Relaxed structures: amorphous Si75Al19B6 oxynitride with 40% N

A learned potential made each cell by melting and quenching, and DFT then relaxed it at 0 K.

A cell of the glass, with its volume free (Al8B2N24O37Si29), relaxed in r2SCAN+rVV10:
100
Lattice="10.6719 0 0 0 10.6719 0 0 0 10.6719" pbc="T T T"
O 4.402 1.981 0.049
Si 5.388 3.443 0.114
O 4.006 10.306 0.05
O 1.107 2.732 0.31
N 1.909 5.109 0.266
Si 1.308 1.164 0.576
O 8.532 5.219 0.75
N 6.832 3.008 0.884
O 6.782 8.697 0.934
N 9.749 9.225 0.866
N 4.663 4.583 1.046
Si 0.458 8.277 0.999
Al 7.092 1.172 1.143
Si 5.78 7.42 1.111
Si 4.164 0.82 1.242
Si 3.26 5.287 1.21
O 10.613 6.793 1.191
N 4.098 7.934 1.203
O 10.641 0.774 1.331
B 9.615 10.585 1.343
Si 8.205 9.063 1.638
Si 7.938 4.012 1.68
N 2.568 1.038 1.791
Al 0.871 5.529 1.856
N 8.317 0.076 1.966
O 9.132 2.94 2.044
N 5.407 0.898 2.31
N 1.46 8.685 2.352
N 2.57 6.113 2.504
Si 2.928 7.733 2.546
O 5.992 6.91 2.651
N 8.429 7.952 2.945
O 0.164 4.553 3.096
N 7.639 4.891 3.148
Si 7.45 6.549 3.289
Si 2.229 1.588 3.358
Si 10.078 3.163 3.353
N 0.631 2.003 3.723
Si 5.098 1.554 3.893
Si 1.223 8.993 3.976
N 3.507 2.482 4.057
N 2.985 8.346 4.286
N 1.782 0.003 4.415
O 6.294 2.457 4.414
Si 8.834 8.398 4.539
O 8.965 2.935 4.59
Al 7.345 3.812 4.604
B 0.521 0.916 4.662
N 10.564 8.414 4.899
N 4.714 0.275 4.995
O 3.099 5.201 4.961
O 7.68 7.018 4.963
Si 3.327 9.946 5.074
O 8.067 9.623 5.252
Si 3.222 3.669 5.352
O 10.203 0.669 5.478
Al 3.385 6.806 5.49
O 6.815 4.818 5.904
O 5.077 6.916 5.892
Al 9.171 1.953 6.138
O 1.817 3.253 6.119
Si 6.554 6.361 6.162
O 4.376 3.602 6.528
O 2.095 7.312 6.707
Al 0.392 7.943 6.66
N 3.449 9.745 6.722
Si 4.836 0.072 6.778
Si 7.712 10.097 6.802
O 9.365 3.466 6.943
O 6.143 9.835 7.057
N 8.098 0.992 7.283
O 9.862 6.926 7.317
O 7.145 6.956 7.526
O 0.804 1.403 7.555
Si 1.381 2.937 7.637
O 8.583 9.088 7.715
Al 2.663 8.6 7.804
O 0.933 9.317 7.833
N 4.555 1.292 7.917
Si 4.407 2.996 8.02
Si 8.57 7.521 8.072
Si 9.404 3.838 8.494
Si 0.603 0.133 8.586
N 0.46 4.003 8.648
N 2.768 3.031 8.76
O 8.319 4.996 8.895
Si 8.417 1.085 9.004
O 5.397 3.679 9.127
O 3.728 8.289 9.108
O 9.805 0.181 9.206
Al 3.459 1.088 9.363
O 8.928 2.579 9.391
O 8.603 7.348 9.682
N 1.778 0.429 9.782
Si 1.611 3.845 9.908
O 7.3 0.662 10.085
Si 7.9 5.962 10.15
O 6.364 6.402 10.609
O 1.699 8.477 10.583
Si 3.32 8.756 10.571

A cell of the glass, with its volume free (Al7B2N25O36Si30), relaxed in r2SCAN+rVV10:
100
Lattice="10.5812 0 0 0 10.5812 0 0 0 10.5812" pbc="T T T"
N 7.287 2.122 0.121
N 10.464 6.63 0.171
N 0.932 9.611 0.177
Si 3.478 2.639 0.375
Si 5.747 2.66 0.417
O 8.904 8.364 0.488
Si 5.358 7.109 0.724
Si 0.035 8.198 0.702
O 4.613 1.593 1.019
N 8.542 4.837 0.952
O 7.187 10.198 0.99
O 4.407 5.933 1.29
Si 7.897 1.243 1.435
O 9.444 1.661 1.42
O 3.08 3.643 1.606
O 5.992 3.766 1.604
O 1.302 1.144 1.766
Si 1.384 10.047 1.842
O 5.96 7.878 2.071
Si 3.655 4.978 2.349
N 0.449 8.58 2.324
Si 6.594 9.337 2.416
Si 0.046 1.875 2.483
Si 9.11 4.696 2.522
N 10.518 3.526 2.895
O 2.622 10.055 2.9
N 7.66 1.021 3.101
Si 6.217 3.858 3.167
O 7.954 8.986 3.17
N 2.317 5.484 3.279
N 10.1 5.945 3.331
N 5.359 10.207 3.256
O 10.403 0.616 3.614
Si 0.023 7.557 3.616
N 3.804 7.813 3.596
N 7.755 4.403 3.694
Si 0.791 4.776 3.73
N 4.966 4.966 3.655
Si 3.838 9.489 3.807
O 5.63 2.5 3.927
Si 6.21 0.977 3.96
Al 8.86 10.234 3.967
Al 5.26 6.985 4.318
Si 2.729 6.776 4.379
O 9.812 8.639 4.677
N 1.245 7.368 4.867
Al 0.401 0.578 5.345
O 1.006 4.396 5.318
O 6.187 8.152 5.254
O 1.48 1.859 5.366
Si 7.714 4.286 5.444
Si 4.576 4.584 5.37
N 3.978 9.831 5.52
N 6.595 0.433 5.593
N 3.896 6.172 5.585
O 9.206 0.365 5.654
O 8.169 2.743 5.744
O 3.471 3.476 5.723
Si 0.379 8.366 5.93
Si 5.674 9.563 5.907
Si 1.886 3.236 6.075
N 6.095 4.507 6.13
O 1.06 9.789 6.17
Si 7.963 1.238 6.287
N 8.315 5.457 6.533
O 10.153 7.643 7.098
Si 3.551 9.653 7.22
Al 4.045 6.697 7.285
Si 9.491 6.206 7.528
O 5.286 9.379 7.524
Si 6.867 5.293 7.578
O 5.894 6.668 7.743
N 1.634 3.026 7.764
O 0.166 5.243 7.813
O 3.131 0.516 7.868
O 8.24 1.213 7.857
N 2.996 8.183 7.855
Si 2.012 1.507 8.519
N 0.537 0.676 8.673
O 3.512 5.868 8.683
Si 9.53 1.42 8.85
Si 0.543 3.979 8.76
O 7.075 4.326 8.849
O 8.557 6.491 8.8
Al 6.018 8.028 8.946
O 7.302 9.153 9.05
N 9.743 3.057 9.214
Si 3.211 7.321 9.403
B 0.196 10.45 9.827
N 9.331 0.117 9.973
O 4.645 3.359 10.007
O 1.267 4.692 10.049
O 2.388 1.93 10.051
Al 8.216 3.696 10.093
N 4.574 8.042 10.133
Si 8.151 9.586 10.281
B 1.091 6.009 10.434
O 6.743 6.849 10.473
Al 8.573 6.457 10.579
O 2.15 6.928 10.553

A cell of the glass, with its volume free (Al7B3N24O37Si29), relaxed in r2SCAN+rVV10:
100
Lattice="10.5371 0 0 0 10.5371 0 0 0 10.5371" pbc="T T T"
O 5.007 1.424 0.022
O 2.411 2.503 0.32
N 9.089 9.946 0.28
Si 8.894 3.189 0.352
Si 5.93 2.7 0.578
O 4.805 4.054 0.713
Al 9.652 5.955 0.764
O 4.813 6.64 0.907
N 2.993 10.326 1.005
N 0.8 8.943 1.217
Si 2.212 1.281 1.365
O 7.788 7.917 1.422
Al 3.198 3.551 1.482
Si 4.853 0.879 1.606
Si 10.151 10.122 1.622
N 0.606 1.012 1.912
N 0.631 6.214 1.884
O 6.171 1.866 1.966
N 9.066 2.881 2.037
O 8.375 5.603 2.092
O 1.233 3.551 2.254
O 3.038 5.143 2.416
Si 4.12 6.525 2.396
Si 1.152 7.748 2.365
N 3.552 1.94 2.468
N 2.935 7.772 2.512
Si 3.373 9.433 2.503
N 5.002 9.975 2.541
Si 0.006 2.407 2.615
Si 1.367 5.072 2.818
Al 7.283 6.884 2.793
Al 8.223 4.126 3.034
O 9.293 9.941 2.971
O 6.592 3.914 3.365
N 5.42 6.257 3.404
O 2.555 10.079 3.719
O 0.326 8.068 3.757
B 5.55 10.252 3.881
Si 3.967 2.101 4.208
O 0.12 2.45 4.24
Si 5.653 4.787 4.329
Si 9.884 9.266 4.32
O 1.032 4.941 4.416
N 5.259 0.961 4.535
O 4.342 3.693 4.463
O 7.92 7.027 4.453
O 6.261 9.268 4.506
O 8.959 4.288 4.698
Si 10.502 3.853 5.033
O 2.692 1.6 5.138
O 0.461 10.257 5.073
Si 2.097 0.043 5.233
O 7.486 2.175 5.634
N 8.791 9.36 5.583
N 6.547 5.09 5.782
Si 6.143 1.378 5.937
Si 7.147 9.118 5.881
Si 7.563 6.474 5.953
Al 7.805 3.789 6.114
O 2.736 9.506 6.25
O 10.411 3.637 6.602
O 5.05 2.292 6.697
N 6.75 7.726 6.821
Al 10.127 9.937 6.818
N 6.653 10.533 6.879
O 8.863 6.205 7.005
O 0.971 0.662 7.124
O 3.133 4.157 7.37
N 0.145 8.261 7.444
Al 1.904 8.531 7.421
O 2.864 6.934 7.456
B 7.75 0.186 7.65
Si 4.098 2.899 7.825
B 0.42 3.992 7.827
O 7.862 3.761 7.857
N 8.973 0.193 8.122
N 0.715 5.409 8.11
Si 2.424 5.428 8.104
Si 10.022 6.834 8.119
O 3.13 1.709 8.332
Si 1.52 1.456 8.429
Si 6.408 7.478 8.502
O 0.884 2.965 8.58
O 5.234 3.535 8.828
O 4.927 8.051 8.811
Si 6.793 4.195 8.928
Si 3.49 7.438 9.012
N 6.27 5.829 9.221
N 2.393 8.62 9.266
O 7.279 8.538 9.367
N 3.355 5.79 9.546
Si 9.699 0.447 9.643
N 0.921 0.365 9.673
N 9.453 7.107 9.825
O 9.363 1.944 10.025
Si 4.878 5.511 10.27
N 7.24 3.452 10.435
Si 1.787 9.593 10.443
O 9.769 4.446 10.482
Si 8.422 8.342 10.511

A cell of the glass, with its volume free (Al8B2N24O37Si29), relaxed in r2SCAN+rVV10:
100
Lattice="10.7002 0 0 0 10.7002 0 0 0 10.7002" pbc="T T T"
O 9.974 5.967 0.034
Si 0.918 6.326 0.05
O 3.884 8.37 0.072
Si 9.357 0.517 0.646
Si 6.16 0.143 0.807
O 7.926 7.641 0.792
N 7.704 0.75 0.999
O 7.427 3.397 1.019
N 1.586 1.726 1.102
O 9.908 9.745 1.075
Al 3.368 2.377 1.467
Si 4.471 8.26 1.545
N 9.758 1.927 1.578
Si 1.851 4.702 1.622
O 5.823 9.402 1.565
O 5.086 1.124 1.666
B 0.427 2.408 1.701
N 1.43 6.337 1.738
Si 8.135 2.313 2.045
N 3.368 4.187 2.01
O 5.402 7.053 1.965
Al 6.993 7.839 2.296
N 0.641 3.678 2.423
O 3.16 8.527 2.475
Si 10.1 9.486 2.664
Si 1.863 7.555 2.812
O 0.552 8.452 3.038
O 5.794 4.208 3.099
O 10.6 0.237 3.156
O 8.68 3.714 3.184
O 7.776 6.57 3.237
Si 5.386 1.286 3.289
Si 4.241 4.049 3.43
O 8.69 9.161 3.407
N 7.043 1.721 3.451
N 3.989 2.279 3.489
Al 7.305 4.902 3.533
Si 10.288 3.809 3.748
O 2.286 6.891 4.214
O 6.251 8.405 4.245
N 4.756 0.159 4.472
O 1.935 0.535 4.525
Si 0.308 0.776 4.6
Si 3.363 1.201 4.679
O 10.329 5.174 4.651
N 10.546 2.459 4.884
Al 7.372 7.062 4.948
N 3.712 4.642 4.963
Si 7.444 1.455 5.086
Al 8.691 9.559 5.206
Si 5.816 9.667 5.225
N 7.098 5.312 5.297
Si 2.87 6.042 5.419
N 7.19 10.629 5.579
N 10.114 10.59 5.676
O 3.101 2.259 5.925
N 8.011 2.714 6.04
N 8.276 8.063 6.115
Si 0.051 5.444 6.234
O 5.515 3.212 6.295
Si 6.917 4.069 6.322
O 1.644 5.484 6.301
O 3.891 6.867 6.327
Si 9.69 2.728 6.378
Si 3.953 3.687 6.396
O 5.227 9.046 6.591
O 10.153 4.134 7.011
O 10.309 6.729 7.037
O 1.676 0.323 7.343
Si 4.506 7.848 7.439
Al 10.645 10.578 7.402
Si 9.2 7.843 7.494
Al 2.512 1.979 7.622
O 9.919 1.671 7.675
O 7.099 4.675 7.816
N 3.25 3.863 7.907
N 4.104 1.152 8.095
O 9.921 9.17 8.058
Al 3.118 10.381 8.203
O 5.587 6.886 8.268
N 3.336 8.631 8.318
Si 6.959 6.097 8.559
N 8.288 7.113 8.784
B 9.669 1.928 9.067
N 1.541 2.333 9.118
Si 4.93 1.747 9.387
O 6.202 2.794 9.411
O 8.811 2.931 9.436
Si 2.538 3.673 9.462
Si 2.557 8.557 9.831
N 10.212 0.846 9.877
O 2.19 10.357 9.893
N 1.2 7.711 9.971
O 5.509 0.345 10.065
Si 7.444 3.555 10.11
O 7.338 5.297 10.093
Si 1.256 1.08 10.221
O 3.85 2.672 10.393
Si 8.583 6.689 10.422
N 1.777 4.766 10.537

A cell of the glass, with its volume free (Al7B3N24O35Si28), relaxed in r2SCAN+rVV10:
97
Lattice="10.6641 0 0 0 10.6641 0 0 0 10.6641" pbc="T T T"
Si 2.142 3.392 0.404
O 8.37 3.452 0.629
N 0.407 3.908 0.625
N 3.458 4.339 0.565
N 9.749 1.245 0.856
O 5.522 2.078 0.903
O 7.894 8.34 0.929
Si 1.401 8.097 1.11
O 1.836 6.562 1.328
O 2.735 8.986 1.413
Si 0.162 2.501 1.539
N 1.833 2.131 1.634
Si 3.118 5.588 1.56
O 4.491 6.555 1.554
B 5.564 5.867 1.99
O 4.714 10.458 2.181
B 9.597 0.908 2.283
Si 5.299 1.31 2.263
O 0.434 8.619 2.328
N 6.869 6.416 2.369
Si 7.618 7.888 2.403
N 5.583 4.586 2.698
Si 3.436 9.612 2.735
O 6.807 1.122 2.889
O 10.146 1.986 2.994
N 9.15 10.369 3.044
Si 2.536 1.677 3.101
O 2.946 4.897 3.1
N 4.159 2.209 3.163
O 6.895 9.045 3.311
O 2.433 0.078 3.385
Si 4.222 3.907 3.411
O 8.996 7.549 3.419
Si 10.034 8.935 3.452
Si 7.519 10.52 3.566
Si 6.471 5.545 3.825
O 3.821 8.54 3.906
O 0.001 4.941 4.135
O 1.91 2.463 4.459
Al 9.327 5.89 4.499
O 5.508 6.579 4.621
N 7.732 5.015 4.751
O 4.55 4.135 4.988
O 10.512 8.819 5.012
Si 4.634 7.818 5.144
O 7.295 0.119 5.179
Al 1.058 4.092 5.162
O 5.658 8.888 5.777
Si 1.964 1.872 6.104
O 2.165 5.06 6.066
O 1.647 0.311 6.218
O 9.651 6.581 6.191
Si 7.44 4.333 6.287
N 6.419 2.966 6.424
Si 4.734 3.359 6.381
Si 9.836 8.215 6.377
O 8.286 8.671 6.447
Si 6.945 9.573 6.357
N 3.765 7.254 6.476
Al 7.29 1.383 6.596
N 0.673 2.871 6.554
N 3.461 2.326 6.745
O 9.055 4.026 6.741
O 8.99 1.442 6.789
Si 3.138 5.774 7.08
Si 9.884 2.639 7.311
N 7.219 5.479 7.542
B 3.156 7.883 7.642
Al 1.658 10.057 7.647
N 6.775 10.638 7.597
N 4.418 4.633 7.688
Al 9.108 5.598 7.702
N 0.115 8.411 7.798
O 3.078 9.18 7.938
N 2.435 6.769 8.338
Al 3.391 3.007 8.494
Si 5.847 5.302 8.588
N 10.582 5.57 8.817
Si 0.844 7.041 8.872
O 0.744 0.021 8.983
N 9.714 2.877 9.041
O 4.663 2.033 9.141
Si 7.329 10.399 9.17
Si 10.455 9.419 9.279
O 8.906 9.834 9.331
N 1.849 3.255 9.351
O 5.657 6.659 9.43
Si 0.306 3.997 9.553
O 6.433 9.211 9.738
N 7.365 1.362 9.818
N 6.305 4.05 9.779
Si 5.924 2.352 10.04
N 0.602 8.18 10.237
Si 8.828 2.088 10.338
O 8.059 6.125 10.329
Al 6.906 7.628 10.256
Si 7.591 4.658 10.622

A cell of the glass, with its volume free (Al7B2N25O36Si30), relaxed in r2SCAN+rVV10:
100
Lattice="10.5383 0 0 0 10.5383 0 0 0 10.5383" pbc="T T T"
O 0.826 1.263 0.329
Al 0.176 5.508 0.425
O 3.151 0.227 0.466
O 8.912 4.545 0.537
O 1.691 4.687 0.541
Si 2.345 1.612 0.7
O 4.886 2.275 1.062
Si 8.976 2.94 1.232
O 7.619 7.411 1.318
O 3.395 8.255 1.445
O 0.082 6.736 1.591
O 7.619 1.972 1.731
O 6.784 9.984 1.936
Si 7.665 8.679 2.343
N 2.297 1.723 2.405
N 10.152 3.109 2.414
Si 5.054 3.099 2.461
O 9.196 9.178 2.48
O 6.444 3.941 2.627
O 3.951 4.277 2.768
B 0.548 6.877 2.853
Al 6.708 0.877 2.954
Si 2.789 8.28 2.962
Si 0.712 1.964 3.057
N 1.085 8.268 3.236
Si 3.509 0.916 3.428
N 5.046 1.624 3.352
O 3.342 6.825 3.572
O 0.592 5.841 3.73
O 7.095 8.095 3.727
Si 10.301 9.332 3.659
N 3.453 9.736 3.682
N 0.053 0.534 3.839
Al 10.177 4.403 3.856
Si 6.969 4.563 4.049
O 8.519 4.975 4.001
Si 4.043 5.403 3.983
N 5.723 5.77 4.377
O 7.464 0.765 4.518
N 0.825 2.911 4.645
Si 6.216 7.362 4.849
O 2.954 1.507 4.877
O 9.507 8.758 4.994
B 3.937 9.388 4.997
O 6.899 3.319 5.095
Si 10.496 1.403 5.333
Si 2.435 3.033 5.307
N 3.344 4.463 5.279
N 4.92 8.384 5.31
Si 7.543 1.917 5.633
N 9.187 2.152 6.074
N 7.213 7.236 6.253
Si 8.667 8.212 6.283
N 3.451 9.884 6.319
O 0.919 0.614 6.352
O 0.008 4.876 6.695
Si 2.474 0.673 6.815
Al 4.06 4.112 6.938
N 2.822 2.486 6.992
Si 4.579 8.727 6.95
N 6.652 1.781 7.12
O 9.678 7.356 7.177
O 8.401 9.57 7.18
Al 9.826 3.398 7.293
N 5.742 4.512 7.393
O 4.319 7.142 7.548
Al 6.478 6.164 7.601
O 1.587 6.944 7.574
Si 0.113 6.194 7.658
O 5.773 9.552 7.673
Si 6.7 3.292 8.039
Si 6.054 0.553 8.149
O 8.316 3.956 8.175
Si 2.937 6.457 8.279
O 2.271 0.366 8.427
N 2.83 4.697 8.352
N 0.459 2.661 8.505
Si 2.086 3.067 8.482
Si 8.597 9.792 8.759
O 9.981 0.013 9.004
N 4.783 1.079 9.105
O 7.33 0.266 9.241
N 10.151 5.705 9.226
N 7.275 6.13 9.292
O 3.667 8.987 9.308
Si 3.493 0.045 9.441
Si 8.586 5.086 9.471
Si 10.387 1.487 9.598
N 6.431 2.92 9.638
O 8.24 8.543 9.678
N 3.151 6.592 9.937
N 2.912 2.687 9.962
Si 4.765 2.775 10.06
Si 3.047 4.879 10.224
N 9.042 2.086 10.336
Si 7.159 7.483 10.313
O 5.598 7.906 10.41
Al 7.334 1.584 10.49
O 4.577 4.443 10.454
Si 3.984 7.919 10.532
